Relaxed point defects in MgSb2O4 (P42/mbc)

Each is one defect in a periodic cell, named by the atoms that it adds and removes. Nearby atoms may have rearranged, and its site needn't be the most stable one. Unless it was free, the lattice is the bulk crystal's, which may come from another functional.

O in place of one Mg atom (Mg7O33Sb16, charge -2), loosely relaxed in r2SCAN:
56
Lattice="0 8.5051 -5.9575 8.5051 0 -5.9575 -8.5051 0 -5.9575" pbc="T T T"
O -3.164 7.619 -14.912
Sb 1.464 7.101 -14.844
O -1.526 5.799 -13.388
O 2.828 7.019 -13.377
Mg -0.006 4.34 -13.307
O -0.662 1.85 -12.424
O -1.201 3.155 -11.994
O 0.77 5.659 -12.011
Sb 2.662 5.688 -11.866
O -3.414 7.373 -11.915
O 5.189 7.515 -11.901
Sb -1.479 7.072 -11.818
Sb 7.093 7.153 -11.809
O -2.91 1.637 -10.365
O 1.335 2.438 -10.439
O -1.683 5.701 -10.438
O 6.94 5.706 -10.413
O -5.736 7.048 -10.41
O 2.733 7.094 -10.428
Sb 2.742 2.705 -9.096
Sb -1.378 1.694 -9.04
O 3.074 0.784 -8.932
Sb -5.578 2.885 -8.871
O 7.455 3.438 -8.87
O -7.334 5.176 -8.906
Sb 5.631 5.712 -8.889
Sb 1.396 6.978 -8.915
O -3.094 7.676 -8.912
O 1.423 5.081 -8.761
Sb -2.814 5.733 -8.838
O -1.434 3.55 -8.61
O 5.477 1.688 -7.569
Mg 4.26 0.009 -7.465
O 1.499 2.73 -7.491
Mg 0.056 4.312 -7.474
Mg -4.171 0.047 -7.423
O -2.528 1.344 -7.393
O -6.888 2.888 -7.373
O -1.372 5.923 -7.427
O 2.74 7.144 -7.411
Sb -6.945 1.306 -6.087
Sb -2.601 2.772 -5.978
Sb 5.257 2.836 -5.963
Sb 2.771 5.748 -5.978
O -4.954 1.263 -5.934
O 3.456 1.281 -5.935
Sb 1.459 1.526 -5.908
O -0.648 3.049 -5.893
O 0.847 5.458 -5.909
Mg -4.171 0.043 -4.454
Mg 4.241 0.027 -4.429
O -2.632 1.525 -4.432
O 1.614 2.875 -4.443
Mg 0.043 4.296 -4.409
O 3.155 0.958 -2.92
Sb -1.372 1.533 -2.754

O in place of one Mg atom (Mg7O33Sb16, charge -4), loosely relaxed in r2SCAN:
56
Lattice="0 8.5051 -5.9575 8.5051 0 -5.9575 -8.5051 0 -5.9575" pbc="T T T"
O -3.171 7.656 -14.887
Sb 1.435 7.035 -14.842
O 2.878 7.01 -13.445
O -1.573 5.733 -13.329
Mg 0.011 4.276 -13.237
Sb -2.673 2.965 -11.983
O 0.836 5.697 -12.026
O 5.299 7.666 -11.972
Sb 2.731 5.649 -11.936
Sb -1.524 7.148 -11.9
O -3.456 7.432 -11.927
Sb 7.246 7.433 -11.9
O -0.777 3.026 -11.832
Sb 1.474 1.593 -11.692
O 1.953 3.095 -10.458
O -2.854 1.701 -10.389
O -1.576 5.897 -10.393
O 2.885 6.919 -10.387
O -5.769 7.001 -10.413
O 6.845 5.576 -10.335
O 3.031 0.898 -8.954
Sb -1.428 1.733 -8.969
Sb 1.391 6.951 -8.985
O -3.13 7.797 -8.967
Sb -5.658 2.826 -8.861
O -7.361 5.115 -8.858
Sb 5.589 5.721 -8.896
Sb 2.891 2.852 -8.752
Sb -2.762 5.869 -8.831
O 7.523 3.273 -8.736
O -1.438 3.614 -8.629
O 1.49 5.096 -8.495
O 5.622 1.672 -7.555
Mg -4.289 0.052 -7.457
Mg 4.257 0.106 -7.47
O -2.685 1.44 -7.418
O 1.33 2.648 -7.446
O -6.972 2.8 -7.351
Mg -0.029 4.331 -7.374
O -1.321 6.039 -7.436
O 2.565 7.255 -7.366
Sb 2.692 5.735 -6.051
O 3.283 1.112 -5.968
O -5.138 1.172 -6.028
Sb -2.781 2.897 -5.993
Sb 1.369 1.428 -5.859
O -0.838 3.112 -5.863
O 0.817 5.377 -5.806
Mg -4.291 0.112 -4.495
Mg 4.29 0.056 -4.496
O -2.972 1.724 -4.453
O 1.558 2.837 -4.44
Mg -0.082 4.253 -4.33
O 3.129 0.917 -3.024
Sb -1.361 1.336 -2.943
O -0.596 0.296 -1.308

O in place of one Mg atom (Mg7O33Sb16, charge +1, atomic moments summing to 0.9 μB), loosely relaxed in r2SCAN:
56
Lattice="0 8.5051 -5.9575 8.5051 0 -5.9575 -8.5051 0 -5.9575" pbc="T T T"
Sb 1.443 7.016 -14.879
O -2.959 7.739 -14.881
Mg 0.009 4.33 -13.392
O -1.577 5.672 -13.382
O 2.817 7.023 -13.432
Mg -4.285 8.486 -13.376
Mg 4.236 8.479 -13.447
O 0.754 5.678 -12.132
Sb -1.374 7.161 -12.012
Sb 2.653 5.642 -11.939
O -3.328 7.402 -11.904
O 5.09 7.352 -11.909
Sb 1.592 1.441 -11.769
O -1.017 3.074 -11.564
O 1.864 2.936 -10.542
O -2.917 1.345 -10.43
O -0.589 3.704 -10.43
O 7.045 5.781 -10.446
O -5.74 7.049 -10.436
O 2.716 6.995 -10.437
Mg 4.147 8.405 -10.431
O -1.299 6.163 -10.328
O -1.164 3.234 -9.272
Sb -2.81 5.871 -9.12
Sb -1.62 0.899 -9.023
O 3.139 0.932 -8.951
O -7.321 5.085 -8.963
Sb 5.714 5.694 -8.973
Sb 2.879 2.883 -8.877
O 7.337 3.462 -8.902
Sb 1.385 6.907 -8.917
O -3.09 7.763 -8.903
Sb -5.724 2.756 -8.844
O 1.418 5.003 -8.769
O -2.721 1.487 -7.509
O 1.418 2.689 -7.48
Mg 0.064 4.261 -7.496
O -1.583 5.636 -7.513
O 5.75 1.53 -7.4
O -7.134 2.684 -7.408
O 2.789 7.047 -7.444
Sb -1.5 7.042 -6.073
O -5.018 1.162 -6.014
O 3.488 1.298 -5.986
Sb -2.736 2.85 -6.019
O -0.808 3.103 -6.016
O 0.826 5.44 -5.972
Sb 2.756 5.704 -5.97
Sb 1.444 1.457 -5.946
Sb 5.154 2.631 -5.892
Mg -4.202 0.07 -4.478
O -2.713 1.569 -4.48
O 1.52 2.791 -4.473
Mg 0.024 4.286 -4.486
O 3.088 0.841 -3
Sb -1.415 1.529 -2.956

O in place of one Mg atom (Mg7O33Sb16, charge +3, atomic moments summing to 2.4 μB), loosely relaxed in r2SCAN:
56
Lattice="0 8.5051 -5.9575 8.5051 0 -5.9575 -8.5051 0 -5.9575" pbc="T T T"
Sb 1.391 7.062 -14.974
O -2.936 7.685 -14.911
Mg 0.03 4.29 -13.393
O -1.536 5.642 -13.39
O 2.661 7.231 -13.433
Mg -4.18 8.447 -13.374
O 0.649 5.796 -12.107
Sb 2.636 5.775 -12.042
Sb 6.922 7.051 -12.002
Sb -1.201 6.944 -11.935
O 4.983 7.299 -11.939
O -3.118 7.417 -11.864
Sb -5.707 5.663 -11.829
Sb 1.684 1.482 -11.747
O -1.055 3.108 -11.602
O 2.003 3.112 -10.68
O 7.004 5.726 -10.475
O -2.956 1.319 -10.432
O -0.541 3.63 -10.433
O 2.73 6.95 -10.422
O -5.681 7.093 -10.423
Mg 4.125 8.388 -10.435
O -1.22 6.13 -10.19
O -1.171 3.205 -9.291
Sb -1.611 0.867 -9.067
Sb -2.817 5.88 -9.066
O 3.173 1.147 -9.013
Sb 5.725 5.639 -8.969
Sb 2.72 3.069 -8.888
O 7.328 3.483 -8.884
O -7.306 5.133 -8.933
O -3.122 7.769 -8.862
Sb -5.699 2.665 -8.849
Sb 1.531 6.892 -8.822
O 1.572 4.902 -8.707
Mg 4.187 0.066 -7.488
O -2.655 1.426 -7.507
O 1.357 2.691 -7.5
O -1.582 5.637 -7.474
O 5.674 1.576 -7.395
O -7.1 2.672 -7.409
Mg 0.045 4.285 -7.444
O 2.952 6.946 -7.405
O -4.943 1.145 -6.036
O 3.413 1.327 -5.96
Sb -2.681 2.807 -6.021
O -0.734 3.046 -5.996
Sb 1.347 1.493 -5.926
Sb 5.091 2.643 -5.857
O 0.87 5.451 -5.945
Mg -4.108 0.121 -4.471
O -2.643 1.558 -4.468
Mg 0.034 4.285 -4.456
O 1.484 2.768 -4.418
O 3.035 0.723 -2.966
Sb -1.418 1.546 -2.891

O in place of one Mg atom (Mg7O33Sb16, charge -1, atomic moments summing to 0.8 μB), loosely relaxed in r2SCAN:
56
Lattice="0 8.5051 -5.9575 8.5051 0 -5.9575 -8.5051 0 -5.9575" pbc="T T T"
O -3.184 7.602 -14.904
Sb 1.459 7.086 -14.827
O -1.565 5.744 -13.385
O 2.84 7.013 -13.374
Mg 4.268 8.5 -13.42
Mg -0.013 4.344 -13.325
O -0.645 1.773 -12.433
O -1.147 3.051 -12.002
O 0.75 5.665 -12.017
Sb 2.644 5.696 -11.853
O -3.45 7.357 -11.926
O 5.211 7.533 -11.893
Sb -1.51 7.039 -11.834
Sb 7.112 7.154 -11.798
O 1.345 2.465 -10.411
O -1.697 5.672 -10.446
O 6.95 5.7 -10.415
O -5.747 7.041 -10.405
O 2.716 7.125 -10.436
O -2.909 1.641 -10.348
Sb 2.774 2.711 -9.067
Sb -1.381 1.702 -9.023
O 3.088 0.788 -8.928
Sb -5.574 2.913 -8.877
O 7.471 3.393 -8.89
O -7.336 5.161 -8.894
Sb 5.617 5.696 -8.91
Sb 1.36 7 -8.945
O -3.053 7.692 -8.914
O 1.442 5.109 -8.755
Sb -2.787 5.736 -8.824
O -1.451 3.561 -8.575
O 5.476 1.689 -7.585
O 1.518 2.747 -7.486
Mg 0.081 4.328 -7.475
Mg -4.183 0.044 -7.434
O -2.542 1.344 -7.392
O -6.881 2.911 -7.357
O -1.344 5.934 -7.422
O 2.631 7.244 -7.377
Sb -6.932 1.388 -6.063
Sb -2.558 2.794 -6.007
Sb 5.214 2.796 -5.957
Sb 2.765 5.787 -6.01
O -4.987 1.229 -5.921
O 3.496 1.324 -5.934
Sb 1.468 1.544 -5.906
O -0.613 3.032 -5.897
O 0.856 5.449 -5.9
O -2.632 1.506 -4.471
Mg -4.186 0.006 -4.449
Mg 4.243 0.028 -4.42
O 1.635 2.892 -4.45
Mg 0.06 4.293 -4.409
O 3.158 0.99 -2.913
Sb -1.426 1.502 -2.821

O in place of one Mg atom (Mg7O33Sb16, charge -3, atomic moments summing to 0.8 μB), loosely relaxed in r2SCAN:
56
Lattice="0 8.5051 -5.9575 8.5051 0 -5.9575 -8.5051 0 -5.9575" pbc="T T T"
O -3.164 7.667 -14.891
Sb 1.442 7.018 -14.85
O 2.886 6.99 -13.456
O -1.605 5.69 -13.354
Mg 0.002 4.257 -13.241
O 0.824 5.707 -12.054
O 5.287 7.651 -11.954
Sb -2.705 3.013 -11.908
O -0.811 3.005 -11.85
Sb 2.725 5.62 -11.946
Sb -1.517 7.119 -11.931
O -3.453 7.405 -11.931
Sb 7.212 7.356 -11.876
Sb 1.539 1.593 -11.697
O 1.946 3.103 -10.46
O -2.887 1.717 -10.361
O 6.899 5.674 -10.381
O -1.548 5.907 -10.384
O 2.893 6.895 -10.388
O -5.749 6.998 -10.41
O 3.058 0.917 -8.97
Sb -1.414 1.75 -8.991
Sb 1.401 6.963 -8.993
Sb -5.651 2.842 -8.868
O -7.368 5.101 -8.86
Sb 5.585 5.742 -8.944
O -3.066 7.856 -8.937
O 7.503 3.256 -8.791
Sb -2.758 5.884 -8.84
Sb 2.869 2.867 -8.736
O -1.488 3.628 -8.605
O 1.5 5.109 -8.47
Mg -4.271 0.058 -7.454
O 5.543 1.729 -7.496
O 1.303 2.636 -7.459
Mg 4.221 0.1 -7.448
O -2.634 1.416 -7.408
Mg -0.031 4.337 -7.383
O -1.349 6 -7.415
O 2.559 7.293 -7.366
O -6.959 2.804 -7.349
Sb 2.677 5.757 -6.074
O 3.25 1.097 -5.96
O -5.056 1.209 -6
Sb -2.741 2.854 -5.994
O -0.818 3.125 -5.863
Sb 1.344 1.435 -5.85
O 0.794 5.43 -5.808
Mg -4.278 0.072 -4.488
Mg 4.269 0.062 -4.489
O -2.819 1.599 -4.455
O 1.56 2.849 -4.446
Mg -0.052 4.262 -4.348
O 3.131 0.929 -3.01
Sb -1.501 1.358 -2.842
O -0.615 0.246 -1.418

O in place of one Sb atom (Mg8O33Sb15, charge +1), loosely relaxed in r2SCAN:
56
Lattice="0 8.5051 -5.9575 8.5051 0 -5.9575 -8.5051 0 -5.9575" pbc="T T T"
Sb 1.419 6.873 -14.858
O -3.117 7.622 -14.926
Mg -4.24 8.479 -13.487
O -1.606 5.691 -13.405
O 2.789 6.896 -13.401
Mg 4.229 8.462 -13.395
Mg -0.062 4.194 -13.344
Sb -1.553 7.082 -11.953
Sb -2.81 2.843 -11.92
O -0.916 3.141 -11.863
O 0.766 5.429 -11.932
Sb 2.685 5.581 -11.865
Sb 7.08 7.114 -11.871
O -3.48 7.425 -11.932
O 5.162 7.367 -11.916
Mg 4.268 8.469 -10.472
O -2.8 1.536 -10.404
Mg -0.029 4.276 -10.401
O 7.052 5.726 -10.409
O -1.575 5.773 -10.444
O -5.725 6.9 -10.387
O 2.705 7.007 -10.432
Mg -4.342 8.471 -10.407
O 1.594 3.061 -10.285
Sb -1.4 1.535 -8.962
Sb -5.554 2.716 -9.049
Sb 5.631 5.706 -9
O -3.097 7.705 -8.954
O 3.059 0.803 -8.943
Sb 2.842 2.739 -8.881
O 7.42 3.272 -8.901
O -1.187 3.457 -8.894
O -7.308 4.926 -8.857
O 1.02 5.271 -8.909
Sb -2.834 5.769 -8.888
Sb 1.414 7.153 -8.925
O -2.769 1.506 -7.472
O 5.737 1.478 -7.444
O 1.478 2.748 -7.394
Mg 0.003 4.271 -7.422
O -1.458 5.812 -7.429
O 2.714 7.055 -7.431
O -6.648 2.759 -7.226
O -6.52 1.648 -6.297
O -5.202 1.293 -6.134
O 3.372 1.101 -5.971
Sb 1.447 1.361 -5.973
Sb -2.762 2.892 -6.016
Sb 2.79 5.661 -5.996
O -0.843 3.077 -5.938
O 0.888 5.339 -5.9
O -2.894 1.553 -4.501
O 1.485 2.652 -4.433
Mg 0.027 4.167 -4.433
O 3.107 0.795 -3.024
Sb -1.528 1.391 -3.032

O in place of one Sb atom (Mg8O33Sb15, charge -1), loosely relaxed in r2SCAN:
56
Lattice="0 8.5051 -5.9575 8.5051 0 -5.9575 -8.5051 0 -5.9575" pbc="T T T"
Sb 1.391 7.054 -14.876
O -3.134 7.726 -14.865
Mg -0.134 4.239 -13.435
O -1.593 5.79 -13.42
O 2.746 6.978 -13.396
Mg 4.315 8.457 -13.388
O 0.863 5.306 -11.965
Sb 2.775 5.578 -11.96
O -1.021 3.273 -11.889
Sb -1.55 7.149 -11.944
O -3.468 7.42 -11.909
O 5.178 7.388 -11.883
O 2.019 1.481 -11.339
O 1.95 2.765 -10.609
Mg -0.039 4.253 -10.479
O 2.784 6.92 -10.453
O -2.826 1.553 -10.383
O -1.493 5.822 -10.435
O 7.116 5.923 -10.429
O -5.779 7.005 -10.412
O 7.168 3.52 -9.071
O -1.105 3.386 -8.956
O 1.187 5.006 -9.004
Sb -2.839 5.653 -8.957
Sb 5.67 5.8 -9.037
Sb 1.44 6.96 -8.964
O 3.224 0.847 -8.878
Sb -1.494 1.479 -8.901
O -7.44 5.145 -8.923
O -3.156 7.548 -8.909
Sb 2.982 2.748 -8.812
Sb -5.998 2.633 -8.662
O -7.75 2.419 -7.914
O 1.477 2.646 -7.493
Mg 0.028 4.207 -7.479
O -1.509 5.707 -7.453
O 2.777 6.93 -7.472
Mg -4.357 0.012 -7.449
O 5.898 1.451 -7.416
O -2.851 1.574 -7.414
Sb -1.407 7.155 -6.053
O 3.436 1.104 -5.993
Sb 5.627 2.827 -5.979
O -0.797 3.097 -5.96
O 0.86 5.393 -6.02
Sb 1.522 1.435 -5.886
Sb 2.779 5.648 -5.929
O -5.13 1.266 -5.843
Sb -2.733 2.854 -5.844
O 1.703 2.917 -4.577
Mg 4.238 0.007 -4.466
O -2.679 1.438 -4.479
Mg 0.018 4.307 -4.497
Mg -4.228 0.002 -4.408
O 2.97 0.744 -3.009
Sb -1.205 1.57 -2.934

O in place of one Sb atom (Mg8O33Sb15, charge -3), loosely relaxed in r2SCAN:
56
Lattice="0 8.5051 -5.9575 8.5051 0 -5.9575 -8.5051 0 -5.9575" pbc="T T T"
Sb 1.424 7.059 -14.917
O -3.156 7.602 -14.913
Mg -0.106 4.196 -13.406
O -1.491 5.824 -13.441
O 2.711 6.979 -13.371
Mg -4.254 8.457 -13.421
O -1.162 3.364 -11.914
O 0.907 5.183 -11.913
Sb 2.789 5.594 -11.921
Sb -1.492 7.128 -11.917
Sb 7.053 7.179 -11.921
O -3.4 7.309 -11.916
O 5.132 7.404 -11.916
O 2.728 6.965 -10.453
O -2.705 1.495 -10.408
Mg -0.1 4.192 -10.422
O -1.488 5.824 -10.395
O 7.032 5.83 -10.446
O -5.695 6.867 -10.388
Mg -4.251 8.453 -10.407
O 0.817 2.401 -10.009
Sb 2.575 2.629 -9.291
O 7.184 3.528 -9.041
O 1.044 5.152 -8.97
Sb 5.678 5.689 -8.973
O 3.062 0.756 -8.937
Sb -1.312 1.576 -8.936
O -7.461 5.154 -8.899
Sb -2.827 5.68 -8.909
Sb 1.427 7.055 -8.919
O -3.158 7.594 -8.914
O -1.319 3.526 -8.831
Sb -5.935 2.629 -8.571
O -7.697 2.401 -7.862
Mg 4.253 0.002 -7.462
O 5.808 1.489 -7.466
O 2.807 6.87 -7.484
O -2.738 1.478 -7.42
O 1.721 2.923 -7.387
Mg 0.025 4.265 -7.435
O -1.479 5.82 -7.43
O -5.231 0.837 -5.957
O 3.485 1.133 -5.957
Sb 1.554 1.58 -5.951
Sb -2.787 2.846 -5.956
Sb 5.518 2.791 -5.961
O -0.71 3.019 -5.956
O 0.836 5.439 -5.957
Sb 2.77 5.562 -5.959
O -4.98 2.279 -5.948
Mg 4.253 0.003 -4.454
O -2.735 1.476 -4.497
O 1.728 2.931 -4.52
Mg 0.026 4.269 -4.478
O 3.053 0.755 -2.98
Sb -1.304 1.577 -2.982

O in place of one Sb atom (Mg8O33Sb15, charge -5), loosely relaxed in r2SCAN:
56
Lattice="0 8.5051 -5.9575 8.5051 0 -5.9575 -8.5051 0 -5.9575" pbc="T T T"
O -2.948 7.743 -15.061
Sb 1.392 7.091 -14.92
O 1.01 5.194 -14.783
O -1.653 5.806 -13.389
O 2.678 7.08 -13.39
Mg -0.13 4.235 -13.336
O 5.159 7.478 -11.954
O 0.794 5.379 -11.89
Sb 2.714 5.706 -11.935
Sb -1.485 7.14 -11.91
O -3.389 7.42 -11.895
O -1.173 3.382 -11.813
Sb 7.085 7.133 -11.83
O 2.748 7.121 -10.627
O 6.923 5.731 -10.453
O -2.895 1.72 -10.375
O -1.546 5.87 -10.359
Mg -0.06 4.352 -10.34
O 1.065 2.673 -10.169
O -5.628 6.922 -10.227
Sb -1.274 1.628 -9.16
Sb 2.653 2.795 -9.151
O 3.115 0.897 -8.969
Sb 5.469 5.805 -8.955
O 7.28 3.44 -8.92
Sb -2.871 5.781 -8.864
O -3.169 7.682 -8.89
O -1.234 3.546 -8.833
O 1.063 5.274 -8.828
Sb 1.618 7.205 -8.76
Sb -5.875 2.664 -8.539
O 3.453 6.593 -8.111
O -7.533 2.503 -7.63
Mg -4.125 0.029 -7.48
Mg 4.231 0.083 -7.453
O -2.378 1.33 -7.503
O 5.753 1.567 -7.407
O 1.602 2.887 -7.402
Mg -0.007 4.297 -7.366
O -1.503 5.843 -7.41
O 1.737 7.564 -6.693
Sb 2.607 5.915 -6.06
O 3.417 1.24 -5.974
O -4.5 1.426 -6.02
Sb -2.778 2.584 -5.965
Sb 5.459 2.949 -5.987
Sb 1.441 1.589 -5.907
O -0.666 2.949 -5.904
O 0.724 5.348 -5.815
Mg -4.221 0.097 -4.486
Mg 4.254 0.073 -4.509
O -2.469 1.359 -4.396
O 1.637 2.845 -4.382
Mg -0.042 4.232 -4.397
O 3.15 0.8 -2.934
Sb -1.237 1.52 -2.795

O in place of one Sb atom (Mg8O33Sb15, charge -2, atomic moments summing to 0.8 μB), loosely relaxed in r2SCAN:
56
Lattice="0 8.5051 -5.9575 8.5051 0 -5.9575 -8.5051 0 -5.9575" pbc="T T T"
Sb 1.417 7.059 -14.897
O -3.145 7.589 -14.929
Mg -4.232 8.438 -13.475
Mg -0.088 4.203 -13.403
O -1.513 5.808 -13.428
O 2.728 6.971 -13.374
Mg 4.269 8.5 -13.412
O -1.116 3.336 -11.913
O 0.913 5.207 -11.915
Sb 2.8 5.6 -11.918
Sb -1.507 7.124 -11.917
Sb 7.047 7.158 -11.92
O -3.425 7.358 -11.915
O 5.13 7.392 -11.915
O 7.012 5.801 -10.452
O 2.738 6.965 -10.452
O -2.699 1.498 -10.424
Mg -0.084 4.202 -10.425
O -1.507 5.81 -10.406
O -5.724 6.926 -10.401
Mg -4.231 8.437 -10.354
Mg 4.269 8.502 -10.42
O 0.849 2.42 -10.016
Sb 2.558 2.655 -9.192
Sb -1.286 1.582 -8.986
O 7.193 3.52 -9.037
O 1.063 5.149 -8.959
Sb 5.666 5.673 -8.972
O 3.069 0.773 -8.926
O -7.443 5.151 -8.911
Sb -2.837 5.668 -8.91
Sb 1.418 7.058 -8.935
O -3.147 7.584 -8.9
O -1.31 3.52 -8.833
Sb -5.953 2.651 -8.669
O -7.667 2.415 -7.852
O 2.779 6.929 -7.47
O -2.714 1.447 -7.418
O 5.819 1.486 -7.449
O 1.638 2.875 -7.362
Mg 0.013 4.291 -7.441
O -1.499 5.793 -7.423
O -5.177 0.89 -5.957
O 3.478 1.125 -5.959
O -5.098 2.267 -5.952
Sb -2.706 2.786 -5.958
Sb 5.557 2.814 -5.963
O -0.768 3.089 -5.955
O 0.83 5.446 -5.957
Sb 2.76 5.609 -5.958
Sb 1.563 1.5 -5.95
O -2.715 1.448 -4.499
O 1.649 2.886 -4.547
Mg 0.013 4.294 -4.471
O 3.063 0.771 -2.993
Sb -1.28 1.581 -2.938

O in place of one Sb atom (Mg8O33Sb15, charge -4, atomic moments summing to 0.8 μB), loosely relaxed in r2SCAN:
56
Lattice="0 8.5051 -5.9575 8.5051 0 -5.9575 -8.5051 0 -5.9575" pbc="T T T"
O -2.971 7.724 -15.078
Sb 1.337 7.076 -14.875
O 1.045 5.16 -14.78
O -1.621 5.81 -13.397
O 2.67 7.074 -13.379
Mg -0.135 4.212 -13.328
O 0.796 5.369 -11.904
Sb 2.702 5.712 -11.924
Sb -1.477 7.146 -11.905
O -3.382 7.421 -11.884
O 5.109 7.445 -11.941
O -1.193 3.375 -11.794
Sb 7.047 7.15 -11.838
O 2.674 7.162 -10.597
O 6.975 5.746 -10.451
O -2.949 1.752 -10.352
Mg -0.08 4.372 -10.357
O -1.54 5.882 -10.356
O -5.726 7.034 -10.252
O 1.075 2.731 -10.135
Sb -1.268 1.663 -9.205
Sb 2.691 2.835 -9.156
O 3.13 0.942 -8.958
Sb 5.538 5.778 -8.975
O 7.289 3.419 -8.923
O 1.021 5.386 -8.866
Sb -2.874 5.774 -8.87
O -3.193 7.673 -8.898
O -1.23 3.572 -8.831
Sb 1.788 7.196 -8.723
Sb -5.918 2.577 -8.511
O 3.499 6.514 -8.043
O -7.566 2.456 -7.595
Mg -4.037 0.019 -7.485
Mg 4.221 0.08 -7.461
O -2.338 1.324 -7.525
O 5.796 1.519 -7.397
O 1.67 2.992 -7.389
Mg -0.011 4.328 -7.367
O -1.518 5.848 -7.402
O 1.682 7.564 -6.746
O -4.49 1.423 -6.073
O 3.418 1.243 -5.976
Sb 1.434 1.622 -5.966
Sb -2.761 2.584 -5.994
Sb 5.44 2.933 -6.012
Sb 2.611 5.916 -6
O -0.64 2.949 -5.925
O 0.75 5.334 -5.81
Mg -4.229 0.119 -4.49
Mg 4.256 0.083 -4.522
O -2.478 1.366 -4.412
O 1.604 2.772 -4.352
Mg -0.02 4.211 -4.397
O 3.048 0.651 -2.904
Sb -1.232 1.496 -2.821

Mg in place of one O atom (Mg9O31Sb16, charge +2), loosely relaxed in r2SCAN:
56
Lattice="0 8.5051 -5.9575 8.5051 0 -5.9575 -8.5051 0 -5.9575" pbc="T T T"
O -3.11 7.621 -14.983
Sb 1.238 6.988 -14.918
O -1.467 5.799 -13.454
O 2.64 7.139 -13.477
Mg -4.211 8.467 -13.479
Mg -0.019 4.371 -13.427
O -0.973 2.942 -12.127
O 0.868 5.363 -11.951
Sb 2.797 5.709 -12.043
O -3.429 7.305 -11.98
O 5.075 7.331 -12.024
Sb 6.998 6.983 -11.871
Sb -1.499 7.11 -11.907
O 1.526 2.792 -10.463
Mg -0.024 4.236 -10.489
O 6.837 5.53 -10.471
O -1.537 5.681 -10.503
O 2.781 6.959 -10.476
O -5.936 7.103 -10.472
Mg -4.329 8.343 -10.511
Mg 4.253 8.448 -10.482
O -2.773 1.434 -10.423
Mg 5.538 2.23 -9.372
O 3.637 1.304 -9.121
O -3.149 7.656 -9.065
Sb -1.367 1.451 -8.966
Sb 2.77 3.139 -8.967
O -1.136 3.377 -9.034
O 1.179 5.029 -8.98
O -7.42 5.061 -8.975
Sb -2.844 5.717 -8.957
Sb 1.404 6.985 -9.018
Sb -5.658 2.717 -8.879
Sb 5.605 5.727 -8.895
O -1.411 5.861 -7.567
Mg 4.292 0.023 -7.547
O -2.647 1.351 -7.457
O 5.734 1.566 -7.452
O 1.529 2.768 -7.483
Mg -0.049 4.253 -7.498
O 2.697 6.991 -7.485
O -7.133 2.572 -7.433
Sb -2.776 2.933 -6.155
O -0.791 3.073 -6.072
O -4.994 1.1 -6.014
O 3.532 1.269 -6.006
Sb 1.539 1.452 -5.977
O 0.745 5.403 -5.958
Sb 2.657 5.679 -5.958
Sb 5.397 2.757 -5.861
Sb -6.868 1.285 -5.789
O 1.584 2.777 -4.489
Mg -0.043 4.106 -4.515
O 3.101 0.803 -3.031
O -1.091 3.066 -2.968
Sb -0.716 1.576 -1.742

Mg in place of one O atom (Mg9O31Sb16, charge +4), loosely relaxed in r2SCAN:
56
Lattice="0 8.5051 -5.9575 8.5051 0 -5.9575 -8.5051 0 -5.9575" pbc="T T T"
O -3.01 7.717 -15.007
Sb 1.256 6.972 -14.92
O -1.448 5.819 -13.46
O 2.65 7.169 -13.472
Mg -4.219 8.456 -13.458
Mg -0.009 4.39 -13.408
O -0.984 2.961 -12.06
Sb 2.792 5.708 -12.057
O -3.396 7.3 -11.951
O 5.058 7.325 -12.027
O 0.854 5.397 -11.922
Sb -1.459 7.088 -11.885
Mg -0.04 4.231 -10.483
O -1.548 5.639 -10.474
O -5.893 7.116 -10.453
Mg -4.31 8.382 -10.522
Mg 4.214 8.441 -10.5
O -2.873 1.457 -10.406
O 1.505 2.809 -10.437
O 6.892 5.595 -10.447
O 2.827 6.896 -10.439
O 3.764 1.446 -9.206
Mg 5.523 2.362 -9.2
Sb -1.421 1.143 -9.098
O -3.08 7.757 -9.065
O -7.388 5.039 -8.961
O 1.148 4.99 -8.961
Sb -2.931 5.821 -9.038
Sb 1.446 6.976 -8.996
Sb -5.733 2.674 -8.923
Sb 2.725 3.231 -8.943
Sb 5.644 5.797 -8.907
O -1.336 3.194 -8.724
Mg 4.304 0.055 -7.534
O -2.559 1.217 -7.484
O 1.481 2.696 -7.509
O -1.589 5.641 -7.512
O 2.762 6.942 -7.487
O 5.742 1.577 -7.38
O -7.154 2.587 -7.42
Mg 0.067 4.237 -7.43
Sb -2.565 3.149 -6.99
O -4.92 1.171 -6.02
O 3.505 1.268 -6.016
Sb 1.531 1.387 -5.988
O -0.934 3.112 -5.983
Sb -1.529 6.952 -5.976
O 0.778 5.39 -5.949
Sb 2.7 5.673 -5.922
Sb -6.808 1.312 -5.776
Sb 5.378 2.799 -5.836
O 1.5 2.725 -4.503
Mg -0.062 4.129 -4.481
O 3.041 0.748 -3.025
O -1.135 3.064 -2.944
Sb -0.704 1.582 -1.683
